Relaxed crystal structures

Ni2SnTe (P-6m2), relaxed in r2SCAN:
{"group": "P-6m2", "cell": {"a": 3.943, "c": 5.17}, "sites": [["Ni", "2g", 0, 0, 0.2504], ["Sn", "1c", "1/3", "2/3", 0], ["Te", "1f", "2/3", "1/3", 0.5]]}

NiSnTe (Pmn21), relaxed in r2SCAN:
{"group": "Pmn2_1", "cell": {"a": 3.854, "b": 5.323, "c": 6.319}, "sites": [["Ni", "2a", 0, 0.7384, 0], ["Sn", "2a", 0, 0.9774, 0.3533], ["Te", "2a", 0, 0.5382, 0.6366]]}

NiTe2 (R-3m), relaxed in r2SCAN:
{"group": "R-3m", "cell": {"a": 3.789, "c": 17.744}, "sites": [["Ni", "3a", 0, 0, 0], ["Te", "6c", 0, 0, 0.2578]]}

NiTe2 (R-3m), relaxed in r2SCAN:
{"group": "R-3m", "cell": {"a": 3.847, "c": 18.227}, "sites": [["Ni", "3a", 0, 0, 0], ["Te", "6c", 0, 0, 0.4047]]}

NiTe3 (P-3m1), no spin, relaxed in r2SCAN:
{"group": "P-3m1", "cell": {"a": 3.925, "c": 7.417}, "sites": [["Ni", "1a", 0, 0, 0], ["Te", "2d", "1/3", "2/3", 0.1762], ["Te", "1b", 0, 0, 0.5]]}

Ni3Te4 (C2/m), relaxed in r2SCAN:
{"group": "I2/m", "cell": {"a": 6.716, "b": 3.956, "c": 10.737, "beta": 89.86}, "sites": [["Ni", "2a", 0, 0, 0], ["Ni", "4i", 0.9874, 0, 0.2531], ["Te", "4i", 0.3366, 0, 0.3693], ["Te", "4i", 0.34, 0, 0.8761]]}

NiSnTe2 (R-3m), relaxed in LDA:
{"group": "R-3m", "cell": {"a": 3.891, "c": 20.667}, "sites": [["Ni", "3a", 0, 0, 0], ["Sn", "3b", 0, 0, 0.5], ["Te", "6c", 0, 0, 0.2693]]}
